Relaxed structures: Pnma GeS(001) on Pca21 HfO2(110)

2 cells of GeS(001) on 2 of HfO2(110), with [010] along [1-10]; the film is strained by +0.5% and −4.2% in the plane and +1.1% along its normal. The learned potential PET-MAD placed the film on the substrate, for up to three pairs of terminations. DFT then relaxed up to 6 Å on each side of the interface, with the rest of the substrate held and the rest of the film rigid, and the same atoms of each slab alone.

The interface (40 Ge, 40 Hf, 80 O and 40 S atoms), relaxed in r2SCAN+rVV10:
200
Lattice="0 7.2403 0 -10.0742 0 0 0 0 56" pbc="T T F"
O -6.673 0.472 7.502
O -1.636 0.472 7.502
O -8.86 3.314 7.47
O -3.823 3.314 7.47
O -6.254 3.242 7.646
O -1.217 3.242 7.646
Hf -5.096 1.577 7.947
Hf -0.059 1.577 7.947
Hf -10.042 4.904 7.913
Hf -5.005 4.904 7.913
O -9.226 6.813 7.993
O -4.189 6.813 7.993
O -6.809 5.319 8.805
O -1.772 5.319 8.805
Hf -7.547 3.36 9.223
Hf -2.51 3.36 9.223
Hf -7.533 7.155 9.246
Hf -2.496 7.155 9.246
O -8.802 1.675 9.572
O -3.765 1.675 9.572
O -6.259 1.631 9.681
O -1.222 1.631 9.681
O -9.323 4.509 9.673
O -4.286 4.509 9.673
O -8.816 6.786 11.046
O -3.778 6.786 11.046
O -6.851 3.944 11.094
O -1.814 3.944 11.094
O -6.296 6.698 11.188
O -1.259 6.698 11.188
Hf -10.053 1.244 11.359
Hf -5.016 1.244 11.359
Hf -5.059 5.037 11.506
Hf -0.022 5.037 11.506
O -9.371 3.073 11.956
O -4.334 3.073 11.956
O -6.862 1.577 12.4
O -1.824 1.577 12.4
Hf -7.553 6.875 12.906
Hf -2.515 6.875 12.906
Hf -7.553 3.377 13.034
Hf -2.515 3.377 13.034
O -8.813 5.201 13.179
O -3.776 5.201 13.179
O -9.38 0.687 13.254
O -4.343 0.687 13.254
O -6.295 5.086 13.289
O -1.258 5.086 13.289
O -6.862 0.195 14.73
O -1.824 0.195 14.73
O -8.813 3.036 14.695
O -3.776 3.036 14.695
O -6.295 2.921 14.805
O -1.258 2.921 14.805
Hf -10.071 4.745 14.951
Hf -5.034 4.745 14.951
Hf -10.071 1.247 15.078
Hf -5.034 1.247 15.078
O -9.38 6.545 15.584
O -4.343 6.545 15.584
O -6.862 5.05 16.017
O -1.824 5.05 16.017
Hf -7.553 3.107 16.523
Hf -2.515 3.107 16.523
Hf -7.553 6.85 16.651
Hf -2.515 6.85 16.651
O -8.813 1.434 16.796
O -3.776 1.434 16.796
O -6.295 1.319 16.907
O -1.258 1.319 16.907
O -9.38 4.16 16.871
O -4.343 4.16 16.871
O -6.862 3.668 18.347
O -1.824 3.668 18.347
O -8.813 6.509 18.312
O -3.776 6.509 18.312
O -6.295 6.394 18.422
O -1.258 6.394 18.422
Hf -10.071 0.978 18.568
Hf -5.034 0.978 18.568
Hf -10.071 4.721 18.695
Hf -5.034 4.721 18.695
O -9.376 2.77 19.193
O -4.338 2.788 19.192
O -6.856 1.285 19.631
O -1.79 1.287 19.691
Hf -7.559 6.576 20.128
Hf -2.527 6.584 20.142
Hf -7.54 3.09 20.255
Hf -2.532 3.082 20.272
O -8.808 4.895 20.392
O -3.778 4.926 20.421
O -9.398 0.363 20.501
O -4.293 0.45 20.48
O -6.299 4.814 20.536
O -1.253 4.741 20.572
O -8.792 2.732 21.913
O -3.801 2.801 21.941
O -6.823 7.12 21.916
O -6.306 2.702 22.015
O -1.829 6.946 22.018
O -1.278 2.643 22.126
Hf -10.001 4.409 22.189
Hf -5.041 1.048 22.328
Hf -5.062 4.481 22.258
Hf -0.015 0.878 22.36
O -9.228 6.165 22.812
O -4.495 6.355 22.754
O -6.733 4.72 23.547
Hf -7.549 2.73 23.762
Hf -2.561 2.799 23.756
O -1.349 4.854 23.762
Hf -2.773 6.443 23.832
Hf -7.472 6.679 23.797
O -8.754 1.068 23.871
O -3.672 1.154 23.875
O -3.795 4.366 23.947
O -1.219 0.832 24.123
O -6.282 1.1 24.073
O -9.34 3.688 24.107
Ge -0.264 4.6 25.381
Ge -0.685 0.845 25.895
S -1.778 2.937 26.233
S -2.308 6.51 26.354
S -7.421 2.873 26.454
S -7.322 6.486 26.455
Ge -8.575 1.029 27.521
Ge -8.536 4.714 27.52
Ge -4.452 1.023 28.019
Ge -4.426 4.673 28.018
S -6.51 1.043 29.413
S -3.557 2.855 29.379
S -6.54 4.669 29.358
S -3.624 6.469 29.447
Ge -1.137 2.855 29.799
Ge -1.192 6.477 29.777
Ge -6.175 2.86 30.971
Ge -6.176 6.471 30.984
S -1.455 1.04 31.386
S -1.443 4.672 31.382
S -8.526 2.852 31.529
S -8.536 6.472 31.528
Ge -3.806 1.04 32.087
Ge -3.806 4.66 32.087
Ge -8.844 1.039 33.127
Ge -8.844 4.659 33.127
S -3.478 2.856 33.669
S -3.478 6.476 33.669
S -6.503 1.053 33.777
S -6.503 4.673 33.777
Ge -1.138 2.861 34.313
Ge -1.138 6.481 34.313
Ge -6.178 2.862 35.36
Ge -6.178 6.482 35.36
S -1.464 1.049 35.896
S -1.464 4.67 35.896
S -8.519 2.854 36.004
S -8.519 6.475 36.004
Ge -3.806 1.04 36.545
Ge -3.806 4.66 36.545
Ge -8.844 1.039 37.585
Ge -8.844 4.659 37.585
S -3.478 2.856 38.126
S -3.478 6.476 38.126
S -6.503 1.053 38.235
S -6.503 4.673 38.235
Ge -1.138 2.861 38.77
Ge -1.138 6.481 38.77
Ge -6.178 2.862 39.818
Ge -6.178 6.482 39.818
S -1.464 1.049 40.353
S -1.464 4.67 40.353
S -8.519 2.854 40.462
S -8.519 6.475 40.462
Ge -3.806 1.04 41.002
Ge -3.806 4.66 41.002
Ge -8.844 1.039 42.043
Ge -8.844 4.659 42.043
S -3.478 2.856 42.584
S -3.478 6.476 42.584
S -6.514 1.047 42.755
S -6.514 4.667 42.755
Ge -1.154 2.858 43.298
Ge -1.154 6.478 43.298
Ge -6.151 2.856 44.331
Ge -6.151 6.476 44.331
S -1.479 1.049 44.873
S -1.479 4.669 44.873
S -8.499 2.856 45.06
S -8.499 6.476 45.06
Ge -3.818 1.052 45.535
Ge -3.818 4.672 45.535
Ge -8.851 1.047 46.621
Ge -8.851 4.667 46.621
S -3.404 2.864 47.103
S -3.404 6.484 47.103
S -6.429 1.052 47.186
S -6.429 4.673 47.186
Ge -5.427 2.864 48.438
Ge -5.427 6.484 48.438

The strained slab of Pnma GeS(001) alone (40 Ge and 40 S atoms), relaxed in r2SCAN+rVV10:
80
Lattice="0 7.2403 0 -10.0742 0 0 0 0 35.84" pbc="T T F"
Ge -0.361 2.839 6.603
Ge -0.361 6.46 6.602
S -1.327 1.029 7.881
S -8.379 2.838 7.882
S -1.327 4.649 7.881
S -8.38 6.458 7.883
Ge -3.775 1.028 8.425
Ge -3.775 4.649 8.425
Ge -8.792 1.028 9.463
Ge -8.792 4.648 9.463
S -3.433 2.838 9.987
S -3.434 6.458 9.987
S -6.451 1.027 10.111
S -6.451 4.647 10.111
Ge -1.047 2.835 10.684
Ge -1.047 6.456 10.683
Ge -6.13 2.837 11.7
Ge -6.131 6.457 11.7
S -1.415 1.025 12.257
S -1.415 4.646 12.257
S -8.467 2.834 12.398
S -8.467 6.454 12.398
Ge -3.751 1.021 12.946
Ge -3.751 4.641 12.946
Ge -8.788 1.02 13.986
Ge -8.788 4.641 13.986
S -3.423 2.837 14.528
S -3.423 6.457 14.528
S -6.447 1.034 14.636
S -6.447 4.654 14.636
Ge -1.083 2.842 15.171
Ge -1.083 6.462 15.171
Ge -6.122 2.843 16.219
Ge -6.122 6.463 16.219
S -1.409 1.031 16.754
S -1.409 4.651 16.754
S -8.463 2.836 16.863
S -8.463 6.456 16.863
Ge -3.751 1.021 17.403
Ge -3.751 4.641 17.403
Ge -8.788 1.02 18.444
Ge -8.788 4.641 18.444
S -3.423 2.837 18.985
S -3.423 6.457 18.985
S -6.447 1.034 19.093
S -6.447 4.654 19.093
Ge -1.083 2.842 19.629
Ge -1.083 6.462 19.629
Ge -6.122 2.843 20.676
Ge -6.122 6.463 20.676
S -1.409 1.031 21.212
S -1.409 4.651 21.212
S -8.463 2.836 21.321
S -8.463 6.456 21.321
Ge -3.751 1.021 21.861
Ge -3.751 4.641 21.861
Ge -8.788 1.02 22.901
Ge -8.788 4.641 22.901
S -3.423 2.837 23.442
S -3.423 6.457 23.442
S -6.458 1.028 23.614
S -6.458 4.648 23.614
Ge -1.098 2.839 24.157
Ge -1.098 6.459 24.157
Ge -6.096 2.837 25.19
Ge -6.096 6.457 25.19
S -1.423 1.03 25.732
S -1.423 4.65 25.732
S -8.444 2.837 25.918
S -8.444 6.457 25.918
Ge -3.762 1.033 26.393
Ge -3.762 4.653 26.393
Ge -8.796 1.028 27.479
Ge -8.796 4.649 27.479
S -6.373 1.033 28.044
S -3.348 2.845 27.962
S -6.373 4.654 28.044
S -3.348 6.465 27.962
Ge -5.371 2.845 29.297
Ge -5.371 6.465 29.297

The interface (40 Ge, 40 Hf, 80 O and 40 S atoms), relaxed in r2SCAN+rVV10:
200
Lattice="0 7.2403 0 -10.0742 0 0 0 0 56" pbc="T T F"
O -7.279 5.448 7.163
O -2.242 5.448 7.163
Hf -7.733 3.586 7.929
Hf -2.696 3.586 7.929
O -6.272 1.599 8.047
O -1.235 1.599 8.047
O -8.729 1.646 8.05
O -3.692 1.646 8.05
Hf -7.48 7.216 8.097
Hf -2.443 7.216 8.097
O -9.501 4.338 8.209
O -4.464 4.338 8.209
O -6.934 4.017 9.635
O -1.897 4.017 9.635
O -8.838 6.777 9.55
O -3.801 6.777 9.55
Hf -10.068 1.331 9.673
Hf -5.031 1.331 9.673
O -6.289 6.713 9.704
O -1.252 6.713 9.704
Hf -10.07 5.002 9.99
Hf -5.033 5.002 9.99
O -9.409 3.06 10.511
O -4.372 3.06 10.511
O -6.886 1.602 10.866
O -1.849 1.602 10.866
Hf -7.582 6.926 11.449
Hf -2.545 6.926 11.449
Hf -7.568 3.368 11.579
Hf -2.531 3.368 11.579
O -8.808 5.207 11.703
O -3.771 5.207 11.703
O -9.385 0.696 11.756
O -4.348 0.696 11.756
O -6.296 5.075 11.805
O -1.259 5.075 11.805
O -8.813 3.036 13.217
O -3.776 3.036 13.217
O -6.862 0.195 13.253
O -1.824 0.195 13.253
O -6.295 2.921 13.328
O -1.258 2.921 13.328
Hf -10.071 4.745 13.473
Hf -5.034 4.745 13.473
Hf -10.071 1.247 13.601
Hf -5.034 1.247 13.601
O -9.38 6.545 14.107
O -4.343 6.545 14.107
O -6.862 5.05 14.54
O -1.824 5.05 14.54
Hf -7.553 3.107 15.046
Hf -2.515 3.107 15.046
Hf -7.553 6.85 15.173
Hf -2.515 6.85 15.173
O -8.813 1.434 15.319
O -3.776 1.434 15.319
O -6.295 1.319 15.429
O -1.258 1.319 15.429
O -9.38 4.16 15.394
O -4.343 4.16 15.394
O -8.813 6.509 16.835
O -3.776 6.509 16.835
O -6.862 3.668 16.87
O -1.824 3.668 16.87
O -6.295 6.394 16.945
O -1.258 6.394 16.945
Hf -10.071 0.978 17.091
Hf -5.034 0.978 17.091
Hf -10.071 4.721 17.218
Hf -5.034 4.721 17.218
O -9.38 2.778 17.724
O -4.343 2.778 17.724
O -6.862 1.283 18.157
O -1.824 1.283 18.157
Hf -7.553 6.581 18.663
Hf -2.515 6.581 18.663
Hf -7.553 3.083 18.791
Hf -2.515 3.083 18.791
O -8.813 4.907 18.936
O -3.776 4.907 18.936
O -9.38 0.393 19.011
O -4.343 0.393 19.011
O -6.295 4.792 19.046
O -1.258 4.792 19.046
O -3.783 2.73 20.442
O -8.81 2.762 20.466
O -6.857 7.145 20.516
O -1.831 7.109 20.495
O -6.307 2.628 20.573
O -1.26 2.615 20.572
Hf -5.032 4.449 20.694
Hf -0.006 4.465 20.692
Hf -5.038 0.949 20.823
Hf -0.024 0.92 20.813
O -4.377 6.249 21.347
O -9.379 6.233 21.373
O -6.845 4.749 21.795
O -1.826 4.734 21.776
Hf -7.583 2.849 22.296
Hf -2.517 2.812 22.313
O -8.823 1.108 22.485
O -3.776 1.111 22.54
Hf -2.545 6.498 22.492
Hf -7.506 6.57 22.476
O -9.371 3.93 22.608
O -4.294 3.914 22.592
O -1.3 1.015 22.68
O -6.328 1.142 22.761
O -1.763 3.274 24.117
O -1.164 6.114 24.056
O -6.219 6.214 24.072
Hf -0.005 0.604 24.191
O -7.003 3.603 24.201
O -3.742 6.207 24.17
Hf -4.943 0.648 24.257
Hf -0.178 4.358 24.324
O -8.727 6.343 24.259
Hf -5.051 4.449 24.363
O -9.244 2.397 24.707
O -4.62 2.525 24.781
Ge -7.753 2.764 25.721
Ge -8.093 6.431 26.187
S -9.163 4.417 26.69
S -9.976 0.43 26.78
S -4.819 0.66 26.968
S -5.027 4.454 27
Ge -6.069 2.468 27.941
Ge -6.028 6.265 28.177
Ge -1.882 6.403 28.159
Ge -2.044 2.725 28.356
S -1.122 4.563 29.641
S -1.234 0.894 29.733
S -4.1 2.686 29.751
S -4.094 6.293 29.802
Ge -8.89 0.892 30.154
Ge -8.813 4.491 30.184
Ge -3.783 0.868 31.362
Ge -3.784 4.508 31.362
S -9.131 2.685 31.773
S -9.127 6.321 31.757
S -6.143 0.888 31.89
S -6.133 4.491 31.902
Ge -1.409 2.689 32.453
Ge -1.409 6.309 32.453
Ge -6.446 2.688 33.493
Ge -6.446 6.308 33.493
S -1.081 0.885 34.035
S -1.081 4.505 34.035
S -4.105 2.702 34.143
S -4.105 6.322 34.143
Ge -8.815 0.89 34.679
Ge -8.815 4.51 34.679
Ge -3.78 0.891 35.726
Ge -3.78 4.511 35.726
S -9.141 2.698 36.261
S -9.141 6.319 36.261
S -6.121 0.883 36.37
S -6.121 4.503 36.37
Ge -1.409 2.689 36.91
Ge -1.409 6.309 36.91
Ge -6.446 2.688 37.951
Ge -6.446 6.308 37.951
S -1.081 0.885 38.492
S -1.081 4.505 38.492
S -4.105 2.702 38.601
S -4.105 6.322 38.601
Ge -8.815 0.89 39.136
Ge -8.815 4.51 39.136
Ge -3.78 0.891 40.184
Ge -3.78 4.511 40.184
S -9.141 2.698 40.719
S -9.141 6.319 40.719
S -6.121 0.883 40.828
S -6.121 4.503 40.828
Ge -1.409 2.689 41.368
Ge -1.409 6.309 41.368
Ge -6.446 2.688 42.408
Ge -6.446 6.308 42.408
S -1.081 0.885 42.95
S -1.081 4.505 42.95
S -4.116 2.696 43.121
S -4.116 6.316 43.121
Ge -8.83 0.886 43.664
Ge -8.83 4.506 43.664
Ge -3.754 0.884 44.697
Ge -3.754 4.504 44.697
S -9.156 2.698 45.239
S -9.156 6.318 45.239
S -6.102 0.885 45.425
S -6.102 4.505 45.425
Ge -1.42 2.701 45.9
Ge -1.42 6.321 45.9
Ge -6.454 2.696 46.986
Ge -6.454 6.316 46.986
S -1.006 0.892 47.469
S -1.006 4.512 47.469
S -4.031 2.701 47.551
S -4.031 6.321 47.551
Ge -3.029 0.892 48.804
Ge -3.029 4.512 48.804
